Relaxed point defects in BaCu2Te2 (Pnma)

Each is one defect in a periodic cell, named by the atoms that it adds and removes. Nearby atoms may have rearranged, and its site needn't be the most stable one. Unless it was free, the lattice is the bulk crystal's, which may come from another functional.

Te in place of one Ba atom (Ba11Cu24Te25, charge -2), loosely relaxed in r2SCAN:
60
Lattice="-10.1305 0 0 0 0 -11.4845 0 -13.3369 0" pbc="T T T"
Te -6.669 -7.726 -11.058
Cu -9.335 -7.914 -10.954
Cu -9.324 -3.556 -11.033
Te -6.668 -3.341 -10.971
Cu -9.257 -12.192 -10.858
Te -6.653 -12.133 -10.794
Cu -5.572 -5.535 -10.182
Cu -5.559 -9.883 -10.128
Te -10.117 -1.229 -10.035
Cu -5.801 -1.085 -9.932
Te -9.906 -5.645 -9.565
Ba -2.697 -12.25 -9.497
Te -9.945 -10.053 -9.528
Ba -2.666 -3.323 -9.533
Ba -2.598 -7.805 -9.432
Ba -7.661 -7.926 -7.764
Te -4.796 -5.556 -7.694
Ba -7.767 -3.192 -7.745
Te -4.788 -9.964 -7.645
Te -4.707 -1.162 -7.595
Te -8.386 -13.288 -7.458
Cu -0.662 -0.962 -7.474
Cu -0.512 -9.968 -6.998
Cu -0.432 -5.505 -7.022
Cu -4.191 -7.744 -6.286
Cu -4.167 -3.38 -6.289
Te -1.45 -3.213 -6.336
Cu -4.335 -12.2 -6.242
Te -1.659 -12.187 -6.246
Te -1.528 -7.707 -6.193
Te -8.512 -10.06 -5.279
Te -8.412 -5.603 -5.318
Cu -5.868 -10.061 -5.232
Cu -5.757 -5.518 -5.231
Cu -5.678 -1.059 -5.113
Te -8.323 -1.109 -4.92
Cu -9.576 -3.37 -4.594
Cu -9.713 -12.248 -4.458
Cu -9.435 -7.835 -4.397
Te -5.249 -7.768 -3.838
Ba -2.382 -5.487 -3.774
Te -5.185 -3.334 -3.811
Ba -2.417 -1.059 -3.814
Te -5.221 -12.162 -3.744
Ba -2.404 -9.971 -3.75
Ba -7.467 -5.504 -2.063
Te -0.156 -3.274 -2.071
Ba -7.523 -9.997 -2.029
Te -0.219 -12.139 -1.927
Te -0.189 -7.689 -1.94
Ba -7.411 -0.97 -1.731
Cu -4.513 -7.766 -1.34
Cu -4.563 -3.41 -1.286
Cu -4.72 -12.156 -1.17
Cu -1.076 -1.067 -0.842
Cu -0.727 -5.431 -0.57
Te -3.65 -1.109 -0.553
Te -3.454 -9.962 -0.464
Cu -0.789 -9.879 -0.502
Te -3.397 -5.575 -0.483

Te in place of one Ba atom (Ba11Cu24Te25, charge -4), loosely relaxed in r2SCAN:
60
Lattice="-10.1305 0 0 0 0 -11.4845 0 -13.3369 0" pbc="T T T"
Te -6.739 -7.78 -11.113
Te -6.5 -12.238 -10.95
Cu -9.428 -7.857 -10.955
Cu -9.337 -3.477 -10.953
Te -6.688 -3.431 -10.981
Cu -9.12 -12.355 -10.83
Cu -5.574 -9.9 -10.192
Cu -5.588 -5.626 -10.225
Cu -5.493 -1.241 -10.12
Te -10.052 -1.243 -9.76
Te -9.884 -10.095 -9.581
Ba -2.64 -12.353 -9.486
Te -9.831 -5.653 -9.48
Ba -2.559 -3.43 -9.529
Ba -2.516 -7.878 -9.41
Te -7.651 -12.646 -7.816
Ba -7.644 -7.989 -7.825
Te -4.748 -9.967 -7.744
Te -4.832 -5.69 -7.746
Ba -7.71 -2.79 -7.664
Te -4.525 -1.341 -7.722
Cu -0.418 -10.157 -7.014
Cu -0.511 -5.696 -6.997
Cu -5.316 -12.355 -6.74
Cu -9.681 -12.671 -6.448
Cu -4.185 -7.827 -6.278
Cu -4.217 -3.576 -6.295
Te -1.582 -3.51 -6.255
Te -1.934 -12.097 -6.211
Te -1.53 -7.877 -6.148
Te -8.344 -5.609 -5.419
Cu -7.281 -12.502 -5.253
Cu -5.876 -10.145 -5.319
Te -8.535 -9.96 -5.191
Cu -5.693 -5.587 -5.249
Te -8.861 -1.288 -4.765
Cu -9.801 -3.724 -4.477
Cu -9.503 -7.707 -4.406
Cu -9.475 -12.159 -4.078
Te -5.091 -12.252 -3.875
Ba -2.262 -1.167 -3.881
Te -5.273 -7.862 -3.837
Te -5.226 -3.391 -3.833
Ba -2.397 -10.009 -3.665
Ba -2.478 -5.626 -3.729
Ba -7.476 -5.554 -2.124
Ba -7.437 -10.108 -1.994
Te -0.217 -7.749 -1.952
Te -0.209 -3.499 -1.939
Ba -7.336 -1.092 -1.882
Te -0.257 -12.21 -1.75
Cu -4.65 -12.266 -1.322
Cu -4.545 -7.872 -1.331
Cu -4.555 -3.547 -1.313
Cu -0.887 -1.263 -0.663
Te -3.529 -1.231 -0.616
Te -3.459 -10.052 -0.454
Cu -0.81 -9.873 -0.477
Te -3.42 -5.706 -0.43
Cu -0.715 -5.604 -0.436

Te in place of one Ba atom (Ba11Cu24Te25, charge -1, atomic moments summing to 0.7 μB), relaxed in r2SCAN:
60
Lattice="-10.1305 0 0 0 0 -11.4845 0 -13.3369 0" pbc="T T T"
Te -6.666 -7.727 -11.04
Cu -9.326 -3.487 -10.997
Te -6.664 -3.299 -10.966
Cu -9.25 -12.202 -10.855
Cu -9.338 -7.906 -10.944
Te -6.64 -12.143 -10.828
Cu -5.595 -5.518 -10.185
Cu -5.57 -9.887 -10.125
Te -0.054 -1.193 -9.986
Cu -5.809 -1.069 -9.891
Te -9.903 -5.622 -9.573
Ba -2.746 -12.199 -9.489
Te -9.962 -10.055 -9.547
Ba -2.717 -3.34 -9.504
Ba -2.586 -7.799 -9.44
Ba -7.675 -7.936 -7.761
Te -4.81 -5.561 -7.685
Ba -7.678 -3.323 -7.716
Te -4.791 -9.963 -7.635
Te -4.693 -1.15 -7.565
Te -8.366 -0.013 -7.62
Cu -0.689 -0.979 -7.426
Cu -0.495 -9.979 -7.005
Cu -0.432 -5.519 -7.032
Cu -4.185 -7.743 -6.283
Cu -4.172 -3.389 -6.283
Te -1.458 -3.242 -6.302
Cu -4.296 -12.182 -6.244
Te -1.633 -12.189 -6.229
Te -1.528 -7.721 -6.203
Te -8.504 -10.099 -5.298
Te -8.436 -5.634 -5.297
Cu -5.865 -10.057 -5.224
Cu -5.769 -5.551 -5.224
Cu -5.711 -1.059 -5.102
Te -8.351 -1.087 -5.023
Cu -9.524 -3.373 -4.571
Cu -9.701 -12.255 -4.442
Cu -9.501 -7.895 -4.418
Te -5.253 -7.77 -3.842
Ba -2.379 -5.514 -3.766
Te -5.212 -3.339 -3.809
Ba -2.44 -1.067 -3.829
Te -5.213 -12.164 -3.742
Ba -2.404 -9.956 -3.739
Ba -7.502 -9.986 -2.024
Ba -7.465 -5.512 -2.046
Te -0.148 -3.243 -2.04
Te -0.182 -12.119 -1.922
Te -0.198 -7.68 -1.937
Ba -7.391 -0.968 -1.823
Cu -4.53 -7.756 -1.345
Cu -4.545 -3.37 -1.285
Cu -4.659 -12.167 -1.176
Cu -1.028 -1.001 -0.87
Cu -0.754 -5.416 -0.561
Te -3.47 -9.948 -0.478
Cu -0.801 -9.866 -0.518
Te -3.421 -5.562 -0.489
Te -3.579 -1.107 -0.533

Te in place of one Ba atom (Ba11Cu24Te25, charge -3, atomic moments summing to 0.7 μB), loosely relaxed in r2SCAN:
60
Lattice="-10.1305 0 0 0 0 -11.4845 0 -13.3369 0" pbc="T T T"
Te -6.721 -7.77 -11.104
Cu -9.414 -7.908 -10.952
Cu -9.333 -3.481 -10.973
Te -6.664 -3.413 -11.016
Te -6.535 -12.242 -10.869
Cu -9.146 -12.367 -10.83
Cu -5.574 -9.896 -10.184
Cu -5.582 -5.612 -10.225
Cu -5.436 -1.24 -10.123
Te -10.046 -1.267 -9.744
Te -9.882 -10.119 -9.564
Ba -2.623 -12.361 -9.481
Te -9.838 -5.668 -9.525
Ba -2.56 -3.436 -9.534
Ba -2.533 -7.875 -9.417
Ba -7.65 -7.955 -7.826
Te -7.624 -12.818 -7.743
Te -4.78 -9.979 -7.728
Te -4.829 -5.684 -7.743
Ba -7.641 -2.985 -7.728
Te -4.499 -1.347 -7.712
Cu -0.431 -10.141 -7.007
Cu -0.507 -5.691 -7.031
Cu -5.306 -12.354 -6.697
Cu -9.718 -12.643 -6.494
Cu -4.198 -7.831 -6.284
Cu -4.187 -3.577 -6.277
Te -1.565 -3.506 -6.27
Te -1.961 -12.067 -6.18
Te -1.539 -7.86 -6.175
Te -8.367 -5.613 -5.399
Cu -5.875 -10.135 -5.281
Cu -5.701 -5.59 -5.25
Cu -7.271 -12.451 -5.189
Te -8.541 -9.978 -5.196
Te -8.82 -1.244 -4.903
Cu -9.791 -3.662 -4.496
Cu -9.531 -7.721 -4.42
Cu -9.517 -12.168 -4.096
Ba -2.306 -1.178 -3.888
Te -5.098 -12.241 -3.822
Te -5.27 -7.854 -3.839
Te -5.241 -3.38 -3.847
Ba -2.49 -5.62 -3.746
Ba -2.398 -9.971 -3.64
Ba -7.463 -5.56 -2.12
Ba -7.453 -10.086 -1.967
Te -0.208 -7.738 -1.953
Te -0.193 -3.46 -1.972
Ba -7.382 -1.086 -1.886
Te -0.263 -12.206 -1.753
Cu -4.542 -7.857 -1.333
Cu -4.532 -3.53 -1.35
Cu -4.646 -12.26 -1.249
Cu -0.882 -1.258 -0.649
Te -3.518 -1.223 -0.619
Cu -0.808 -9.87 -0.468
Cu -0.725 -5.59 -0.471
Te -3.461 -10.042 -0.438
Te -3.415 -5.692 -0.448

Te in place of one Cu atom (Ba12Cu23Te25, charge +1), relaxed in r2SCAN:
60
Lattice="-10.1305 0 0 0 0 -11.4845 0 -13.3369 0" pbc="T T T"
Te -6.67 -12.218 -11.054
Te -6.698 -7.721 -11.085
Te -6.688 -3.364 -11.085
Cu -9.343 -7.803 -10.985
Cu -9.363 -3.369 -10.995
Cu -9.242 -12.271 -10.697
Cu -5.666 -9.952 -10.198
Cu -5.578 -5.528 -10.194
Cu -5.661 -1.138 -10.226
Ba -2.689 -12.231 -9.57
Te -9.92 -5.572 -9.598
Te -9.9 -9.953 -9.51
Ba -2.627 -3.356 -9.464
Te -9.913 -1.188 -9.472
Ba -2.64 -7.771 -9.443
Ba -7.641 -7.713 -7.855
Ba -7.649 -3.415 -7.869
Ba -7.683 -12.233 -7.766
Te -4.841 -1.135 -7.76
Te -4.85 -9.978 -7.722
Te -4.804 -5.548 -7.679
Cu -0.518 -5.522 -7.074
Cu -0.46 -9.989 -6.991
Cu -0.506 -1.064 -6.948
Cu -4.303 -12.257 -6.391
Te -1.692 -12.193 -6.396
Cu -4.244 -7.807 -6.298
Cu -4.257 -3.29 -6.307
Te -1.59 -7.751 -6.22
Te -1.599 -3.315 -6.223
Te -8.42 -9.841 -5.421
Te -8.402 -1.294 -5.424
Cu -5.793 -10.01 -5.261
Te -8.525 -5.563 -5.326
Cu -5.869 -5.586 -5.253
Cu -5.768 -1.118 -5.288
Cu -9.59 -7.773 -4.491
Cu -9.592 -3.373 -4.496
Te -5.214 -12.232 -3.894
Te -5.263 -7.79 -3.87
Te -5.252 -3.373 -3.878
Ba -2.448 -5.538 -3.755
Ba -2.329 -1.039 -3.756
Ba -2.296 -10.059 -3.739
Te -9.497 -12.385 -3.498
Ba -7.483 -9.989 -2.082
Ba -7.516 -5.538 -2.087
Ba -7.354 -1.17 -2.064
Te -0.221 -7.718 -1.971
Te -0.204 -3.318 -1.974
Cu -4.448 -12.251 -1.39
Cu -4.555 -7.727 -1.387
Cu -4.558 -3.436 -1.371
Te -0.753 -12.132 -1.145
Cu -0.8 -5.495 -0.553
Te -3.603 -9.921 -0.481
Te -3.456 -5.577 -0.47
Te -3.564 -1.209 -0.508
Cu -0.906 -1.345 -0.351
Cu -0.975 -9.606 -0.344

Ba in place of one Te atom (Ba13Cu24Te23, charge +2), loosely relaxed in r2SCAN:
60
Lattice="-10.1305 0 0 0 0 -11.4845 0 -13.3369 0" pbc="T T T"
Te -6.966 -12.178 -11.104
Cu -9.624 -12.269 -10.975
Cu -9.342 -7.788 -10.953
Te -6.65 -7.711 -10.975
Cu -9.33 -3.47 -10.954
Te -6.636 -3.357 -10.977
Cu -5.598 -0.982 -10.369
Cu -5.598 -10.049 -10.319
Cu -5.507 -5.524 -10.122
Te -9.913 -10.008 -9.565
Te -9.9 -5.606 -9.561
Te -9.903 -1.185 -9.567
Ba -2.618 -7.782 -9.522
Ba -2.607 -3.362 -9.524
Ba -2.507 -12.242 -9.414
Te -4.755 -1.084 -7.861
Ba -7.614 -12.24 -7.75
Te -4.74 -10.054 -7.832
Ba -7.641 -7.778 -7.743
Ba -7.649 -3.357 -7.745
Te -4.769 -5.559 -7.628
Cu -0.515 -9.974 -7.036
Cu -0.438 -5.522 -7.049
Cu -0.445 -1.071 -7.012
Cu -4.212 -7.825 -6.334
Cu -4.194 -3.294 -6.338
Te -1.502 -3.308 -6.255
Te -1.528 -12.204 -6.208
Te -1.523 -7.746 -6.249
Cu -4.376 -12.253 -6.05
Cu -5.635 -9.933 -5.444
Cu -5.589 -1.204 -5.449
Te -8.501 -5.575 -5.251
Te -8.346 -10.038 -5.212
Cu -5.856 -5.521 -5.216
Te -8.327 -1.127 -5.191
Cu -9.516 -12.263 -4.54
Cu -9.595 -7.821 -4.434
Cu -9.59 -3.357 -4.412
Te -5.282 -7.83 -3.864
Te -5.264 -3.257 -3.852
Ba -2.352 -1.135 -3.853
Ba -2.368 -9.94 -3.849
Ba -2.495 -5.547 -3.791
Ba -6.066 -12.247 -3.436
Te -0.275 -12.181 -2.013
Ba -7.497 -5.545 -2.029
Te -0.349 -7.69 -1.923
Te -0.361 -3.359 -1.91
Ba -7.843 -9.674 -1.822
Ba -7.887 -1.38 -1.767
Cu -4.621 -7.815 -1.328
Cu -4.6 -3.361 -1.331
Te -3.496 -10.047 -0.593
Te -3.473 -1.125 -0.605
Cu -0.869 -9.965 -0.516
Te -3.527 -5.582 -0.503
Cu -0.888 -5.516 -0.466
Cu -0.866 -1.024 -0.513
Cu -4.623 -12.273 -0.432

Ba in place of one Te atom (Ba13Cu24Te23, charge +4), loosely relaxed in r2SCAN:
60
Lattice="-10.1305 0 0 0 0 -11.4845 0 -13.3369 0" pbc="T T T"
Te -6.743 -7.66 -11.105
Te -6.731 -3.401 -11.096
Cu -9.374 -7.804 -10.999
Cu -9.355 -3.414 -10.986
Cu -9.717 -12.273 -10.926
Ba -6.3 -12.179 -10.541
Cu -5.505 -5.521 -10.186
Cu -5.212 -9.32 -10.09
Cu -5.247 -1.707 -10.052
Te -9.722 -10.069 -9.598
Te -9.851 -5.588 -9.557
Te -9.75 -1.12 -9.582
Ba -2.468 -7.721 -9.491
Ba -2.482 -3.432 -9.499
Ba -2.471 -12.259 -9.365
Ba -7.657 -7.772 -7.777
Ba -7.649 -3.393 -7.774
Te -4.943 -10.093 -7.694
Te -4.801 -5.567 -7.695
Te -4.909 -1.04 -7.658
Ba -7.896 -12.241 -7.325
Cu -0.511 -9.964 -7.114
Cu -0.53 -5.529 -7.064
Cu -0.526 -1.095 -7.092
Cu -4.181 -12.216 -6.255
Cu -4.267 -7.763 -6.276
Te -1.62 -7.783 -6.264
Cu -4.261 -3.375 -6.273
Te -1.618 -3.305 -6.258
Te -1.558 -12.2 -6.182
Te -8.596 -5.579 -5.291
Cu -5.902 -5.562 -5.28
Te -8.634 -9.943 -5.232
Cu -5.951 -9.94 -5.212
Te -8.645 -1.233 -5.216
Cu -5.964 -1.17 -5.211
Cu -9.625 -12.267 -4.429
Cu -9.708 -7.739 -4.409
Cu -9.726 -3.436 -4.394
Te -5.353 -12.222 -3.883
Te -5.307 -7.755 -3.859
Te -5.322 -3.352 -3.86
Ba -2.463 -9.928 -3.766
Ba -2.489 -5.547 -3.753
Ba -2.468 -1.153 -3.767
Ba -7.582 -9.788 -2.148
Ba -7.585 -5.535 -2.114
Ba -7.576 -1.285 -2.143
Te -0.127 -12.189 -1.908
Te -0.336 -7.755 -1.898
Te -0.338 -3.296 -1.879
Cu -4.19 -12.265 -1.642
Cu -4.559 -3.382 -1.351
Cu -4.558 -7.808 -1.332
Te -3.548 -10.087 -0.458
Cu -0.797 -9.967 -0.517
Te -3.493 -5.583 -0.487
Cu -0.825 -5.514 -0.491
Cu -0.816 -1.058 -0.516
Te -3.562 -1.088 -0.448

Ba in place of one Te atom (Ba13Cu24Te23, charge -2), loosely relaxed in r2SCAN:
60
Lattice="-10.1305 0 0 0 0 -11.4845 0 -13.3369 0" pbc="T T T"
Te -6.719 -7.706 -11.099
Te -6.715 -3.371 -11.056
Cu -9.603 -12.263 -10.95
Te -6.914 -12.198 -10.989
Cu -9.416 -7.828 -10.971
Cu -9.416 -3.384 -10.962
Cu -5.678 -9.975 -10.34
Cu -5.667 -1.065 -10.33
Cu -5.608 -5.538 -10.163
Te -9.932 -5.59 -9.581
Ba -2.837 -12.24 -9.45
Te -10.023 -10.024 -9.532
Ba -2.677 -7.819 -9.487
Ba -2.681 -3.345 -9.501
Te -10.047 -1.147 -9.534
Te -4.924 -9.905 -7.823
Ba -7.694 -7.824 -7.814
Ba -7.708 -3.339 -7.801
Te -4.917 -1.202 -7.808
Ba -7.492 -12.244 -7.65
Te -4.859 -5.556 -7.676
Cu -0.541 -5.52 -7.076
Cu -0.518 -10.051 -6.921
Cu -0.441 -0.968 -6.847
Te -1.861 -12.192 -6.275
Cu -4.311 -7.812 -6.313
Te -1.623 -7.745 -6.267
Cu -4.312 -3.297 -6.293
Te -1.612 -3.306 -6.273
Cu -4.45 -12.226 -5.479
Te -8.451 -10.024 -5.279
Te -8.554 -5.581 -5.335
Cu -5.878 -5.516 -5.217
Te -8.401 -1.143 -5.243
Cu -5.578 -10.139 -5.112
Cu -5.506 -1 -5.083
Cu -9.795 -12.281 -4.929
Cu -9.623 -7.826 -4.481
Cu -9.627 -3.353 -4.483
Te -5.374 -7.75 -3.876
Ba -2.445 -9.914 -3.816
Ba -2.557 -5.524 -3.768
Te -5.331 -3.351 -3.818
Ba -2.415 -1.146 -3.805
Ba -5.327 -12.212 -2.566
Te -0.036 -12.205 -2.204
Ba -7.582 -5.539 -2.11
Ba -7.775 -9.8 -1.987
Te -0.327 -7.76 -1.96
Te -0.338 -3.342 -1.965
Ba -7.79 -1.285 -1.938
Cu -2.46 -12.23 -1.434
Cu -4.566 -7.781 -1.424
Cu -4.57 -3.449 -1.344
Cu -0.815 -10.143 -0.531
Te -3.502 -9.993 -0.506
Te -3.479 -5.604 -0.459
Cu -0.808 -5.525 -0.54
Te -3.555 -1.141 -0.542
Cu -0.891 -0.873 -0.521

Ba in place of one Te atom (Ba13Cu24Te23, charge -4), relaxed in r2SCAN:
60
Lattice="-10.1305 0 0 0 0 -11.4845 0 -13.3369 0" pbc="T T T"
Te -6.726 -7.722 -11.13
Te -6.774 -3.353 -11.117
Te -7.031 -12.217 -11.018
Cu -9.428 -7.832 -10.969
Cu -9.466 -3.291 -10.953
Cu -10.004 -12.249 -10.94
Cu -5.669 -10.047 -10.461
Cu -5.676 -1.065 -10.454
Cu -5.672 -5.521 -10.2
Te -9.924 -5.577 -9.584
Ba -2.879 -12.257 -9.505
Ba -2.656 -7.828 -9.477
Ba -2.664 -3.331 -9.475
Te -9.947 -9.947 -9.39
Te -9.975 -1.187 -9.347
Te -4.948 -9.912 -7.878
Te -4.951 -1.234 -7.883
Ba -7.662 -7.774 -7.835
Ba -7.686 -3.365 -7.823
Ba -7.475 -12.252 -7.703
Te -4.869 -5.555 -7.702
Cu -0.611 -5.519 -7.091
Cu -0.518 -10.068 -6.831
Cu -0.517 -0.975 -6.78
Te -2.002 -12.191 -6.365
Cu -4.355 -7.829 -6.306
Cu -4.37 -3.289 -6.274
Te -1.679 -7.727 -6.233
Te -1.68 -3.334 -6.218
Te -8.387 -9.977 -5.366
Te -8.582 -5.572 -5.351
Cu -9.812 -12.269 -5.282
Cu -4.462 -12.202 -5.317
Te -8.354 -1.166 -5.345
Cu -5.878 -5.505 -5.226
Cu -5.506 -10.099 -5.053
Cu -5.475 -0.992 -5.051
Cu -9.621 -7.836 -4.541
Cu -9.627 -3.298 -4.536
Te -5.385 -7.725 -3.851
Ba -2.349 -9.93 -3.797
Te -5.36 -3.349 -3.788
Ba -2.371 -1.133 -3.801
Ba -2.582 -5.55 -3.706
Te -0.015 -12.215 -2.733
Ba -5.155 -12.235 -2.364
Ba -7.805 -9.86 -2.053
Ba -7.627 -5.543 -2.116
Te -0.325 -7.758 -1.968
Te -0.339 -3.338 -1.973
Ba -7.843 -1.224 -2.009
Cu -4.553 -7.747 -1.386
Cu -4.561 -3.469 -1.31
Cu -1.882 -12.244 -1.01
Te -3.449 -9.969 -0.557
Cu -0.812 -5.522 -0.534
Te -3.487 -1.214 -0.544
Te -3.476 -5.605 -0.415
Cu -0.803 -10.059 -0.332
Cu -0.857 -1.063 -0.276

Ba in place of one Te atom (Ba13Cu24Te23, charge +1, atomic moments summing to 0.5 μB), loosely relaxed in r2SCAN:
60
Lattice="-10.1305 0 0 0 0 -11.4845 0 -13.3369 0" pbc="T T T"
Te -6.969 -12.163 -11.102
Cu -9.624 -12.263 -10.973
Cu -9.353 -7.797 -10.958
Te -6.674 -7.693 -11.004
Cu -9.338 -3.474 -10.963
Te -6.657 -3.367 -11.001
Cu -5.593 -10.014 -10.36
Cu -5.594 -0.983 -10.395
Cu -5.519 -5.527 -10.129
Te -9.898 -5.613 -9.555
Te -9.907 -1.181 -9.567
Te -9.913 -10.016 -9.547
Ba -2.622 -7.796 -9.518
Ba -2.61 -3.365 -9.525
Ba -2.533 -12.243 -9.397
Te -4.775 -10.025 -7.861
Te -4.776 -1.131 -7.899
Ba -7.62 -7.79 -7.754
Ba -7.63 -3.352 -7.756
Ba -7.549 -12.243 -7.726
Te -4.779 -5.568 -7.634
Cu -0.487 -5.529 -7.053
Cu -0.445 -9.983 -6.988
Cu -0.424 -1.072 -6.997
Cu -4.243 -7.845 -6.337
Te -1.547 -7.761 -6.253
Cu -4.223 -3.298 -6.332
Te -1.532 -3.307 -6.258
Te -1.538 -12.206 -6.217
Cu -4.332 -12.241 -5.906
Cu -5.516 -10.01 -5.353
Cu -5.468 -1.145 -5.401
Te -8.521 -5.578 -5.286
Te -8.328 -10.034 -5.214
Cu -5.865 -5.504 -5.201
Te -8.322 -1.131 -5.194
Cu -9.52 -12.258 -4.555
Cu -9.607 -7.822 -4.451
Cu -9.603 -3.361 -4.427
Ba -2.419 -9.935 -3.865
Te -5.3 -7.783 -3.863
Ba -2.375 -1.14 -3.869
Ba -2.525 -5.539 -3.796
Te -5.287 -3.27 -3.843
Ba -6.078 -12.272 -3.402
Ba -7.514 -5.532 -2.064
Te -0.273 -12.168 -2.023
Ba -7.828 -9.669 -1.86
Te -0.354 -7.695 -1.935
Te -0.378 -3.355 -1.921
Ba -7.908 -1.37 -1.768
Cu -4.615 -7.814 -1.335
Cu -4.608 -3.375 -1.33
Te -3.476 -10.047 -0.594
Te -3.473 -1.132 -0.613
Cu -0.829 -9.961 -0.515
Te -3.514 -5.588 -0.491
Cu -0.861 -5.52 -0.47
Cu -0.874 -0.982 -0.51
Cu -4.617 -12.272 -0.423

Ba in place of one Te atom (Ba13Cu24Te23, charge +3, atomic moments summing to 0.4 μB), relaxed in r2SCAN:
60
Lattice="-10.1305 0 0 0 0 -11.4845 0 -13.3369 0" pbc="T T T"
Te -6.752 -7.674 -11.098
Te -6.754 -3.388 -11.099
Cu -9.381 -7.816 -10.99
Cu -9.385 -3.391 -10.982
Cu -9.809 -12.262 -10.94
Ba -6.48 -12.211 -10.435
Cu -5.559 -5.517 -10.191
Cu -5.197 -9.365 -10.139
Cu -5.19 -1.719 -10.107
Te -9.716 -10.076 -9.576
Te -9.86 -5.587 -9.552
Te -9.736 -1.096 -9.57
Ba -2.462 -7.737 -9.498
Ba -2.468 -3.413 -9.509
Ba -2.516 -12.251 -9.382
Ba -7.639 -7.752 -7.781
Ba -7.633 -3.383 -7.777
Te -4.91 -10.056 -7.716
Te -4.808 -5.57 -7.705
Te -4.883 -1.057 -7.691
Ba -7.79 -12.253 -7.223
Cu -0.503 -9.963 -7.097
Cu -0.538 -5.526 -7.057
Cu -0.51 -1.123 -7.086
Cu -4.112 -12.197 -6.328
Cu -4.274 -7.763 -6.272
Cu -4.278 -3.376 -6.274
Te -1.505 -12.209 -6.203
Te -1.628 -7.779 -6.249
Te -1.634 -3.308 -6.241
Te -8.581 -5.581 -5.302
Cu -5.888 -5.558 -5.273
Te -8.625 -9.903 -5.214
Cu -5.942 -9.853 -5.246
Te -8.629 -1.255 -5.21
Cu -5.945 -1.26 -5.245
Cu -9.59 -12.262 -4.431
Cu -9.705 -7.724 -4.396
Cu -9.716 -3.445 -4.401
Te -5.347 -12.222 -4.035
Ba -2.471 -9.972 -3.762
Te -5.279 -7.739 -3.836
Te -5.285 -3.37 -3.833
Ba -2.481 -1.115 -3.766
Ba -2.461 -5.544 -3.734
Ba -7.436 -9.91 -2.131
Ba -7.583 -5.536 -2.108
Ba -7.443 -1.162 -2.134
Te -0.146 -12.186 -1.932
Te -0.312 -7.768 -1.892
Te -0.313 -3.289 -1.889
Cu -4.663 -12.265 -1.566
Cu -4.56 -7.827 -1.275
Cu -4.556 -3.366 -1.283
Te -3.567 -10.139 -0.494
Cu -0.796 -9.976 -0.511
Te -3.494 -5.586 -0.47
Cu -0.812 -5.515 -0.509
Cu -0.802 -1.059 -0.526
Te -3.565 -1.028 -0.492

Ba in place of one Te atom (Ba13Cu24Te23, charge -1, atomic moments summing to 0.5 μB), loosely relaxed in r2SCAN:
60
Lattice="-10.1305 0 0 0 0 -11.4845 0 -13.3369 0" pbc="T T T"
Te -6.909 -12.208 -11.008
Cu -9.411 -7.83 -10.963
Te -6.701 -7.735 -11.046
Cu -9.405 -3.385 -10.951
Te -6.698 -3.365 -11.046
Cu -9.595 -12.265 -10.949
Cu -5.66 -10.037 -10.299
Cu -5.664 -1.057 -10.315
Cu -5.609 -5.543 -10.147
Te -9.924 -5.597 -9.589
Te -10.022 -10.025 -9.548
Ba -2.673 -7.809 -9.501
Ba -2.679 -3.339 -9.515
Te -10.044 -1.148 -9.539
Ba -2.792 -12.238 -9.438
Te -4.892 -9.96 -7.767
Ba -7.696 -7.819 -7.789
Ba -7.693 -3.335 -7.807
Te -4.899 -1.195 -7.793
Ba -7.553 -12.25 -7.695
Te -4.844 -5.562 -7.661
Cu -0.528 -5.512 -7.084
Cu -0.512 -10.04 -6.946
Cu -0.436 -0.965 -6.861
Te -1.806 -12.176 -6.263
Cu -4.269 -7.817 -6.319
Te -1.589 -7.74 -6.268
Cu -4.272 -3.302 -6.288
Te -1.578 -3.29 -6.276
Cu -4.472 -12.192 -5.694
Te -8.448 -10.045 -5.253
Te -8.545 -5.584 -5.309
Cu -5.681 -10.125 -5.175
Cu -5.875 -5.513 -5.212
Te -8.382 -1.165 -5.239
Cu -5.59 -0.973 -5.168
Cu -9.749 -12.33 -4.869
Cu -9.626 -7.83 -4.467
Cu -9.631 -3.366 -4.459
Te -5.349 -7.78 -3.883
Ba -2.434 -9.908 -3.81
Ba -2.538 -5.52 -3.765
Te -5.337 -3.299 -3.842
Ba -2.394 -1.13 -3.804
Ba -5.327 -12.216 -2.628
Te -0.054 -12.204 -2.185
Ba -7.565 -5.554 -2.075
Ba -7.801 -9.795 -1.942
Te -0.341 -7.754 -1.947
Te -0.346 -3.336 -1.946
Ba -7.815 -1.303 -1.903
Cu -2.476 -12.22 -1.422
Cu -4.612 -7.771 -1.406
Cu -4.561 -3.408 -1.363
Cu -0.885 -10.145 -0.519
Te -3.549 -10.006 -0.514
Te -3.507 -5.587 -0.475
Cu -0.847 -5.523 -0.532
Te -3.564 -1.113 -0.539
Cu -0.902 -0.871 -0.52
